Relaxed point defects in W4Se4S4Cl6Mg3 (P-3)

Each is one defect in a periodic cell, named by the atoms that it adds and removes. Nearby atoms may have rearranged, and its site needn't be the most stable one. Unless it was free, the lattice is the bulk crystal's, which may come from another functional.

One Cl vacancy (Cl35Mg18S24Se24W24, charge +1), relaxed in HSE06:
125
Lattice="9.6316 5.5608 0 0 11.1217 0 0 0 24.8984" pbc="T T T"
Se 6.417 3.708 1.471
Se 3.206 9.269 1.47
Se 9.627 9.269 1.48
S 1.597 0.929 1.668
S 3.203 3.711 1.668
S 1.602 6.484 1.669
S 4.81 6.487 1.665
S 8.026 6.489 1.669
S 6.419 9.272 1.668
S 4.813 12.049 1.666
S 8.02 12.046 1.668
S 9.627 14.831 1.665
W 3.206 1.855 3.182
W 1.599 4.634 3.186
W 4.811 4.634 3.178
W 8.021 4.635 3.179
W 3.206 7.415 3.177
W 6.416 7.415 3.182
W 9.627 7.417 3.186
W 1.601 10.196 3.177
W 4.811 10.196 3.177
W 8.023 10.195 3.185
W 6.416 12.977 3.179
W 9.627 12.976 3.182
S 6.418 3.708 4.673
S 3.207 9.268 4.668
S 9.628 9.269 4.691
Se 1.606 0.926 4.87
Se 3.21 3.704 4.87
Se 1.601 6.492 4.871
Se 4.814 6.489 4.868
Se 8.02 6.488 4.87
Se 6.416 9.266 4.87
Se 4.811 12.049 4.869
Se 8.025 12.052 4.869
Se 9.629 14.828 4.868
Cl 3.217 1.905 8.248
Cl 3.215 5.509 8.245
Cl 9.58 5.578 8.247
Cl 6.458 7.382 8.245
Cl 3.208 9.269 8.191
Cl 6.46 11.154 8.25
Cl 9.58 12.955 8.249
Cl 6.418 3.706 8.268
Mg 2.145 7.428 9.507
Mg 5.33 9.268 9.511
Mg 2.145 11.107 9.512
Mg 5.352 5.554 9.571
Mg 5.352 12.979 9.57
Mg 8.551 14.828 9.572
Mg 2.399 3.708 9.705
Mg 8.426 7.187 9.703
Mg 8.43 11.346 9.711
Cl 1.007 1.955 10.719
Cl 1.009 5.456 10.728
Cl 7.608 9.266 10.724
Cl 4.273 7.418 10.847
Cl 1.074 9.265 10.848
Cl 4.274 11.114 10.848
Cl 4.384 3.705 10.993
Cl 7.436 5.47 10.993
Cl 7.435 13.066 10.995
Cl 2.14 3.708 13.969
Cl 5.35 5.56 13.989
Cl 2.14 7.411 13.967
Cl 8.562 7.414 13.971
Cl 5.354 9.27 13.968
Cl 2.138 11.125 13.969
Cl 8.56 11.121 13.97
Cl 5.352 12.975 13.991
Cl 8.561 14.83 13.99
Mg 1.071 1.852 15.325
Mg 4.278 3.705 15.338
Mg 1.07 5.562 15.323
Mg 7.49 5.562 15.338
Mg 4.28 7.416 15.323
Mg 1.072 9.265 15.323
Mg 7.489 9.266 15.325
Mg 4.278 11.12 15.324
Mg 7.492 12.974 15.339
Cl -0.001 3.706 16.622
Cl 6.42 3.705 16.639
Cl 3.205 5.562 16.628
Cl 0.003 7.41 16.627
Cl 6.42 7.417 16.626
Cl 3.21 9.266 16.622
Cl 0.003 11.122 16.628
Cl 6.42 11.116 16.629
Cl 3.206 12.971 16.627
Se 0.004 1.855 20.041
Se 1.607 4.632 20.041
Se 4.821 4.632 20.04
Se 3.214 7.416 20.041
Se 1.61 10.193 20.04
Se 4.817 10.193 20.041
Se 8.032 10.193 20.04
Se 6.424 12.976 20.041
Se 8.028 15.754 20.041
S 0.004 7.413 20.237
S 6.425 7.413 20.237
S 3.214 12.974 20.237
W 0.005 3.706 21.729
W 3.216 3.706 21.731
W 1.61 6.486 21.732
W 4.821 6.486 21.731
W 8.031 6.486 21.732
W 0.005 9.266 21.731
W 3.216 9.267 21.729
W 6.426 9.266 21.731
W 1.611 12.047 21.731
W 4.821 12.047 21.732
W 8.032 12.047 21.731
W 6.426 14.828 21.729
S 0.005 1.85 23.243
S 1.612 4.634 23.243
S 4.818 4.634 23.243
S 3.216 7.411 23.244
S 1.608 10.195 23.243
S 4.823 10.195 23.244
S 8.029 10.195 23.243
S 6.426 12.972 23.243
S 8.033 15.755 23.243
Se 0.005 7.413 23.435
Se 6.426 7.413 23.436
Se 3.216 12.974 23.436

One Cl vacancy (Cl35Mg18S24Se24W24, atomic moments summing to 0.2 μB), relaxed in HSE06:
125
Lattice="9.6316 5.5608 0 0 11.1217 0 0 0 24.8984" pbc="T T T"
Se 6.412 3.709 1.487
Se 3.201 9.272 1.486
Se 9.624 9.272 1.495
S 1.593 0.93 1.684
S 3.199 3.713 1.683
S 1.598 6.487 1.684
S 4.805 6.489 1.679
S 8.023 6.491 1.682
S 6.415 9.275 1.681
S 8.016 12.049 1.683
S 4.808 12.05 1.682
S 9.623 14.833 1.682
W 3.201 1.857 3.198
W 1.595 4.636 3.2
W 4.807 4.636 3.192
W 8.017 4.638 3.193
W 3.201 7.418 3.192
W 6.413 7.418 3.195
W 9.623 7.42 3.199
W 1.597 10.199 3.194
W 4.807 10.197 3.193
W 8.019 10.197 3.199
W 6.413 12.978 3.193
W 9.623 12.977 3.199
S 6.414 3.71 4.687
S 3.203 9.271 4.687
S 9.624 9.271 4.705
Se 1.601 0.929 4.886
Se 3.205 3.708 4.887
Se 1.597 6.493 4.888
Se 4.811 6.491 4.882
Se 8.017 6.49 4.887
Se 6.413 9.268 4.885
Se 4.808 12.051 4.885
Se 8.021 12.052 4.886
Se 9.625 14.83 4.884
Cl 0.006 0.024 8.231
Cl 3.191 1.866 8.235
Cl 3.19 5.548 8.237
Cl 0.006 7.39 8.233
Cl 6.443 7.429 8.23
Cl 3.211 9.268 8.235
Cl 6.441 11.106 8.231
Cl 6.426 14.829 8.235
Mg 2.092 3.707 9.568
Mg 5.357 5.559 9.553
Mg 2.142 7.413 9.556
Mg 8.591 7.463 9.557
Mg 5.352 9.266 9.551
Mg 2.142 11.122 9.551
Mg 8.591 11.072 9.557
Mg 5.356 12.976 9.552
Mg 8.563 14.828 9.556
Cl 1.077 1.844 10.891
Cl 4.265 3.706 10.874
Cl 1.075 5.568 10.894
Cl 7.503 5.576 10.864
Cl 4.285 7.41 10.869
Cl 1.07 9.268 10.871
Cl 7.479 9.267 10.893
Cl 4.285 11.123 10.865
Cl 7.502 12.958 10.863
Cl 2.138 3.708 13.99
Cl 5.348 5.558 13.989
Cl 2.142 7.414 13.991
Cl 8.562 7.413 13.991
Cl 5.347 9.268 13.991
Cl 2.139 11.118 13.991
Cl 8.558 11.12 13.991
Cl 5.351 12.974 13.989
Cl 8.559 14.829 13.989
Mg 1.07 1.852 15.312
Mg 4.278 3.704 15.311
Mg 1.067 5.56 15.312
Mg 7.488 5.56 15.31
Mg 4.28 7.412 15.313
Mg 1.068 9.265 15.312
Mg 7.488 9.265 15.312
Mg 4.278 11.12 15.312
Mg 7.49 12.974 15.311
Cl 3.208 5.557 16.634
Cl 6.419 7.412 16.63
Cl 3.209 9.265 16.636
Cl 9.629 9.265 16.634
Cl 6.418 11.119 16.634
Cl 3.208 12.972 16.631
Cl 9.629 12.972 16.63
Cl 6.418 14.826 16.633
Cl 9.629 16.68 16.633
Se 0.011 1.852 20.03
Se 1.615 4.63 20.03
Se 4.829 4.63 20.028
Se 3.222 7.413 20.03
Se 1.619 10.191 20.029
Se 4.826 10.191 20.03
Se 8.04 10.19 20.028
Se 6.433 12.974 20.029
Se 8.036 15.752 20.03
S 0.012 7.411 20.226
S 6.433 7.411 20.226
S 3.223 12.972 20.225
W 0.013 3.704 21.718
W 3.224 3.703 21.72
W 1.618 6.484 21.721
W 4.829 6.484 21.721
W 8.039 6.484 21.721
W 0.013 9.264 21.721
W 3.224 9.264 21.718
W 6.434 9.264 21.721
W 1.619 12.045 21.721
W 4.829 12.045 21.721
W 8.04 12.045 21.721
W 6.434 14.825 21.718
S 0.014 1.848 23.233
S 1.621 4.631 23.233
S 4.827 4.632 23.233
S 3.224 7.408 23.234
S 1.616 10.193 23.233
S 4.831 10.193 23.234
S 8.037 10.192 23.233
S 6.435 12.969 23.234
S 8.042 15.753 23.234
Se 0.014 7.41 23.427
Se 6.435 7.411 23.427
Se 3.225 12.972 23.427

One Cl vacancy (Cl35Mg18S24Se24W24, charge -1), relaxed in HSE06:
125
Lattice="9.6316 5.5608 0 0 11.1217 0 0 0 24.8984" pbc="T T T"
Se 6.414 3.709 1.502
Se 3.204 9.27 1.503
Se 9.625 9.27 1.51
S 1.595 0.929 1.698
S 3.201 3.712 1.698
S 1.601 6.485 1.699
S 4.807 6.488 1.695
S 8.024 6.49 1.698
S 6.417 9.273 1.698
S 4.811 12.048 1.696
S 8.018 12.046 1.698
S 9.625 14.832 1.695
W 3.204 1.855 3.212
W 1.597 4.635 3.214
W 4.808 4.636 3.206
W 8.02 4.636 3.207
W 3.204 7.416 3.208
W 6.414 7.416 3.211
W 9.625 7.417 3.214
W 1.598 10.197 3.207
W 4.809 10.196 3.208
W 8.02 10.196 3.214
W 6.414 12.976 3.207
W 9.625 12.977 3.211
S 6.416 3.709 4.7
S 3.205 9.269 4.704
S 9.626 9.269 4.719
Se 1.603 0.928 4.904
Se 3.207 3.706 4.905
Se 1.599 6.492 4.905
Se 4.812 6.489 4.902
Se 8.018 6.488 4.905
Se 6.414 9.266 4.905
Se 4.81 12.051 4.904
Se 8.022 12.052 4.905
Se 9.626 14.829 4.902
Cl 3.196 5.579 8.223
Cl 0.03 7.413 8.219
Cl 6.418 7.437 8.221
Cl 0.025 11.128 8.218
Cl 6.409 11.095 8.217
Cl 3.193 12.954 8.217
Cl 6.424 14.823 8.197
Cl 3.211 9.268 8.263
Mg 1.786 3.715 9.37
Mg 8.743 7.736 9.359
Mg 8.726 10.845 9.4
Mg 5.364 5.542 9.57
Mg 2.136 7.402 9.579
Mg 5.367 9.265 9.575
Mg 2.131 11.138 9.576
Mg 5.355 12.986 9.561
Mg 8.549 14.83 9.564
Cl 4.254 3.702 10.823
Cl 7.504 5.571 10.828
Cl 7.515 12.931 10.814
Cl 4.286 7.409 10.891
Cl 1.068 9.268 10.89
Cl 4.283 11.123 10.887
Cl 1.12 1.768 10.965
Cl 1.124 5.651 10.975
Cl 7.39 9.267 10.97
Cl 2.139 3.708 13.984
Cl 5.346 5.561 13.982
Cl 2.147 7.421 13.998
Cl 8.562 7.414 13.984
Cl 5.34 9.268 13.998
Cl 2.143 11.112 13.997
Cl 8.56 11.12 13.985
Cl 5.351 12.971 13.982
Cl 8.563 14.828 13.982
Mg 1.07 1.854 15.275
Mg 4.279 3.705 15.272
Mg 1.069 5.559 15.276
Mg 7.489 5.56 15.271
Mg 4.282 7.411 15.294
Mg 1.068 9.265 15.293
Mg 7.491 9.265 15.276
Mg 4.279 11.121 15.292
Mg 7.492 12.974 15.274
Cl 3.209 1.854 16.622
Cl 3.209 5.554 16.629
Cl 9.627 5.56 16.626
Cl 6.423 7.41 16.623
Cl 3.209 9.265 16.643
Cl 9.63 9.265 16.625
Cl 6.423 11.12 16.628
Cl 9.628 12.97 16.624
Cl 6.419 14.826 16.62
Se 0.005 1.854 20.028
Se 1.609 4.632 20.029
Se 4.823 4.631 20.027
Se 3.216 7.415 20.028
Se 1.612 10.192 20.028
Se 4.819 10.193 20.029
Se 8.033 10.192 20.027
Se 6.426 12.976 20.028
Se 8.03 15.753 20.029
S 0.006 7.413 20.226
S 6.427 7.413 20.226
S 3.216 12.973 20.225
W 0.007 3.705 21.719
W 3.218 3.705 21.722
W 1.612 6.486 21.722
W 4.823 6.486 21.722
W 8.033 6.486 21.722
W 0.007 9.265 21.722
W 3.217 9.266 21.719
W 6.428 9.265 21.722
W 1.613 12.047 21.722
W 4.823 12.047 21.722
W 8.034 12.047 21.722
W 6.428 14.827 21.719
S 0.007 1.849 23.234
S 1.614 4.633 23.234
S 4.82 4.633 23.234
S 3.218 7.41 23.235
S 1.61 10.194 23.234
S 4.825 10.194 23.235
S 8.031 10.194 23.234
S 6.428 12.971 23.234
S 8.035 15.755 23.235
Se 0.007 7.412 23.428
Se 6.428 7.412 23.428
Se 3.218 12.973 23.428
